Relaxed structures: Mg2PtAg3O6

The outermost plane of Mg on both faces of a (010) film of Mg2PtAg3O6 was replaced by Ca, Sr or Ba. The film has 36 atoms in its cell. They relaxed, at the in-plane lattice that an earlier step gave it.

A (010) film of Mg2PtAg3O6, about 14 Å thick ({11-20} on the underlying hexagonal axes), relaxed in PBEsol:
36
Lattice="6.3683 0.001 0 -1.4758 5.0869 0 0 0 25.2329" pbc="T T F"
O 1.928 0.618 6.549
O 2.964 4.47 6.549
Ag 0 0 6.729
Mg 2.446 2.544 6.671
Pt 3.184 0.001 7.983
O 3.719 1.922 8.031
O 1.174 3.166 8.031
Ag -0.738 2.543 8.086
Ag 0 0 9.536
O 1.972 0.547 9.487
O 2.921 4.54 9.487
Mg 2.446 2.544 9.578
Mg 3.184 0.001 11.076
O 3.672 2.01 11.135
O 1.22 3.078 11.135
Ag -0.738 2.543 11.169
Ag 0 0 12.616
O 1.938 0.616 12.616
Pt 2.446 2.544 12.616
O 2.954 4.472 12.616
O 3.672 2.01 14.098
Ag -0.738 2.543 14.064
O 1.22 3.078 14.098
Mg 3.184 0.001 14.157
Ag 0 0 15.697
O 1.972 0.547 15.746
Mg 2.446 2.544 15.655
O 2.921 4.54 15.746
Ag -0.738 2.543 17.147
Pt 3.184 0.001 17.25
O 3.719 1.922 17.202
O 1.174 3.166 17.202
Ag 0 0 18.504
Mg 2.446 2.544 18.562
O 1.928 0.618 18.684
O 2.964 4.47 18.684

A (010) film of Mg2PtAg3O6, about 14 Å thick ({11-20} on the underlying hexagonal axes), relaxed in r2SCAN:
36
Lattice="6.3683 0.001 0 -1.4758 5.0869 0 0 0 25.2329" pbc="T T F"
O 1.938 0.629 6.515
O 2.955 4.459 6.515
Ag 0 0 6.672
Mg 2.446 2.544 6.653
Pt 3.184 0.001 7.963
O 3.711 1.928 8.014
Ag -0.738 2.543 8.048
O 1.181 3.16 8.014
Ag 0 0 9.515
O 1.977 0.552 9.477
O 2.915 4.536 9.477
Mg 2.446 2.544 9.566
Mg 3.184 0.001 11.068
O 3.666 2.005 11.123
O 1.227 3.083 11.123
Ag -0.738 2.543 11.156
Ag 0 0 12.616
O 1.948 0.608 12.616
Pt 2.446 2.544 12.616
O 2.945 4.48 12.616
O 3.666 2.005 14.11
Ag -0.738 2.543 14.077
O 1.227 3.083 14.11
Mg 3.184 0.001 14.165
Ag 0 0 15.718
Mg 2.446 2.544 15.667
O 1.977 0.552 15.756
O 2.915 4.536 15.756
O 3.711 1.928 17.219
Ag -0.738 2.543 17.185
O 1.181 3.16 17.219
Pt 3.184 0.001 17.27
Ag 0 0 18.561
Mg 2.446 2.544 18.58
O 1.938 0.629 18.717
O 2.955 4.459 18.717

A (010) film of Mg2PtAg3O6, about 14 Å thick ({11-20} on the underlying hexagonal axes), with Ca for the outermost Mg, relaxed in PBEsol:
36
Lattice="6.3683 0.001 0 -1.4758 5.0869 0 0 0 25.134" pbc="T T F"
Ca 2.446 2.544 6.293
O 1.932 0.394 6.454
O 2.96 4.694 6.454
Ag 0 0 6.685
Pt 3.184 0.001 7.947
O 3.707 1.922 7.985
O 1.185 3.166 7.985
Ag -0.738 2.543 8.062
O 1.968 0.529 9.448
O 2.924 4.559 9.448
Ag 0 0 9.503
Mg 2.446 2.544 9.513
Mg 3.184 0.001 11.033
O 3.67 2.013 11.082
Ag -0.738 2.543 11.117
O 1.222 3.075 11.082
Ag 0 0 12.567
O 1.938 0.618 12.567
Pt 2.446 2.544 12.567
O 2.955 4.47 12.567
Ag -0.738 2.543 14.017
Mg 3.184 0.001 14.101
O 3.67 2.013 14.052
O 1.222 3.075 14.052
Ag 0 0 15.631
Mg 2.446 2.544 15.621
O 1.968 0.529 15.686
O 2.924 4.559 15.686
O 3.707 1.922 17.149
Ag -0.738 2.543 17.072
O 1.185 3.166 17.149
Pt 3.184 0.001 17.187
Ag 0 0 18.449
O 1.932 0.394 18.68
O 2.96 4.694 18.68
Ca 2.446 2.544 18.841

A (010) film of Mg2PtAg3O6, about 14 Å thick ({11-20} on the underlying hexagonal axes), with Ca for the outermost Mg, relaxed in r2SCAN:
36
Lattice="6.3683 0.001 0 -1.4758 5.0869 0 0 0 25.134" pbc="T T F"
Ca 2.446 2.544 6.247
O 1.941 0.39 6.419
O 2.952 4.698 6.419
Ag 0 0 6.639
Pt 3.184 0.001 7.928
O 3.699 1.929 7.966
Ag -0.738 2.543 8.025
O 1.194 3.159 7.966
O 1.973 0.532 9.44
O 2.919 4.556 9.44
Ag 0 0 9.487
Mg 2.446 2.544 9.498
Mg 3.184 0.001 11.026
O 3.664 2.009 11.07
Ag -0.738 2.543 11.104
O 1.229 3.079 11.07
Ag 0 0 12.567
O 1.947 0.609 12.567
Pt 2.446 2.544 12.567
O 2.945 4.479 12.567
Ag -0.738 2.543 14.03
Mg 3.184 0.001 14.108
O 3.664 2.009 14.064
O 1.229 3.079 14.064
Ag 0 0 15.647
Mg 2.446 2.544 15.636
O 1.973 0.532 15.693
O 2.919 4.556 15.693
Ag -0.738 2.543 17.109
Pt 3.184 0.001 17.206
O 3.699 1.929 17.168
O 1.194 3.159 17.168
Ag 0 0 18.495
O 1.941 0.39 18.715
O 2.952 4.698 18.715
Ca 2.446 2.544 18.887

A (010) film of Mg2PtAg3O6, about 14 Å thick ({11-20} on the underlying hexagonal axes), with Sr for the outermost Mg, relaxed in PBEsol:
36
Lattice="6.3683 0.001 0 -1.4758 5.0869 0 0 0 25.134" pbc="T T F"
Sr 2.446 2.544 6.095
O 1.939 0.28 6.428
O 2.954 4.808 6.428
Ag 0 0 6.677
Pt 3.184 0.001 7.947
O 3.7 1.922 7.988
O 1.192 3.166 7.988
Ag -0.738 2.543 8.072
Ag 0 0 9.505
O 1.968 0.517 9.451
Mg 2.446 2.544 9.506
O 2.925 4.571 9.451
Mg 3.184 0.001 11.035
O 3.669 2.015 11.081
Ag -0.738 2.543 11.116
O 1.223 3.073 11.081
Ag 0 0 12.567
O 1.938 0.618 12.567
Pt 2.446 2.544 12.567
O 2.955 4.47 12.567
Ag -0.738 2.543 14.018
Mg 3.184 0.001 14.099
O 3.669 2.015 14.053
O 1.223 3.073 14.053
Ag 0 0 15.629
Mg 2.446 2.544 15.628
O 1.968 0.517 15.683
O 2.925 4.571 15.683
O 3.7 1.922 17.146
Ag -0.738 2.543 17.062
O 1.192 3.166 17.146
Pt 3.184 0.001 17.187
Ag 0 0 18.457
O 1.939 0.28 18.706
O 2.954 4.808 18.706
Sr 2.446 2.544 19.039

A (010) film of Mg2PtAg3O6, about 14 Å thick ({11-20} on the underlying hexagonal axes), with Sr for the outermost Mg, relaxed in r2SCAN:
36
Lattice="6.3683 0.001 0 -1.4758 5.0869 0 0 0 25.134" pbc="T T F"
Sr 2.446 2.544 6.043
O 1.947 0.272 6.393
O 2.946 4.816 6.393
Ag 0 0 6.632
Pt 3.184 0.001 7.928
O 3.692 1.93 7.969
Ag -0.738 2.543 8.038
O 1.201 3.158 7.969
O 1.973 0.52 9.444
O 2.919 4.568 9.444
Ag 0 0 9.491
Mg 2.446 2.544 9.491
Mg 3.184 0.001 11.028
O 3.663 2.011 11.068
Ag -0.738 2.543 11.103
O 1.23 3.077 11.068
Ag 0 0 12.567
O 1.947 0.609 12.567
Pt 2.446 2.544 12.567
O 2.945 4.479 12.567
Ag -0.738 2.543 14.031
Mg 3.184 0.001 14.106
O 3.663 2.011 14.066
O 1.23 3.077 14.066
Ag 0 0 15.643
Mg 2.446 2.544 15.643
O 1.973 0.52 15.69
O 2.919 4.568 15.69
Ag -0.738 2.543 17.096
Pt 3.184 0.001 17.206
O 3.692 1.93 17.165
O 1.201 3.158 17.165
Ag 0 0 18.502
O 1.947 0.272 18.741
O 2.946 4.816 18.741
Sr 2.446 2.544 19.091

A (010) film of Mg2PtAg3O6, about 14 Å thick ({11-20} on the underlying hexagonal axes), with Ba for the outermost Mg, relaxed in PBEsol:
36
Lattice="6.3683 0.001 0 -1.4758 5.0869 0 0 0 25.134" pbc="T T F"
Ba 2.446 2.544 5.88
O 1.94 0.219 6.43
O 2.953 4.869 6.43
Ag 0 0 6.689
Pt 3.184 0.001 7.952
O 3.694 1.923 7.981
O 1.199 3.165 7.981
Ag -0.738 2.543 8.083
Ag 0 0 9.515
O 1.968 0.511 9.456
Mg 2.446 2.544 9.497
O 2.924 4.577 9.456
Mg 3.184 0.001 11.038
O 3.668 2.016 11.079
Ag -0.738 2.543 11.114
O 1.224 3.071 11.079
Ag 0 0 12.567
O 1.937 0.618 12.567
Pt 2.446 2.544 12.567
O 2.955 4.47 12.567
Ag -0.738 2.543 14.02
Mg 3.184 0.001 14.096
O 3.668 2.016 14.055
O 1.224 3.071 14.055
Ag 0 0 15.619
Mg 2.446 2.544 15.637
O 1.968 0.511 15.678
O 2.924 4.577 15.678
Ag -0.738 2.543 17.051
Pt 3.184 0.001 17.182
O 3.694 1.923 17.153
O 1.199 3.165 17.153
Ag 0 0 18.445
O 1.94 0.219 18.704
O 2.953 4.869 18.704
Ba 2.446 2.544 19.254

A (010) film of Mg2PtAg3O6, about 14 Å thick ({11-20} on the underlying hexagonal axes), with Ba for the outermost Mg, relaxed in r2SCAN:
36
Lattice="6.3683 0.001 0 -1.4758 5.0869 0 0 0 25.134" pbc="T T F"
Ba 2.446 2.544 5.817
O 1.948 0.21 6.395
O 2.945 4.878 6.395
Ag 0 0 6.644
Pt 3.184 0.001 7.933
O 3.685 1.93 7.962
O 1.208 3.158 7.962
Ag -0.738 2.543 8.051
O 1.973 0.514 9.448
O 2.919 4.574 9.448
Ag 0 0 9.503
Mg 2.446 2.544 9.482
Mg 3.184 0.001 11.031
O 3.662 2.012 11.066
Ag -0.738 2.543 11.101
O 1.231 3.075 11.066
Ag 0 0 12.567
O 1.947 0.609 12.567
Pt 2.446 2.544 12.567
O 2.945 4.479 12.567
Ag -0.738 2.543 14.033
Mg 3.184 0.001 14.103
O 3.662 2.012 14.068
O 1.231 3.075 14.068
Ag 0 0 15.631
O 1.973 0.514 15.686
Mg 2.446 2.544 15.652
O 2.919 4.574 15.686
Ag -0.738 2.543 17.083
Pt 3.184 0.001 17.201
O 3.685 1.93 17.172
O 1.208 3.158 17.172
Ag 0 0 18.49
O 1.948 0.21 18.739
O 2.945 4.878 18.739
Ba 2.446 2.544 19.317
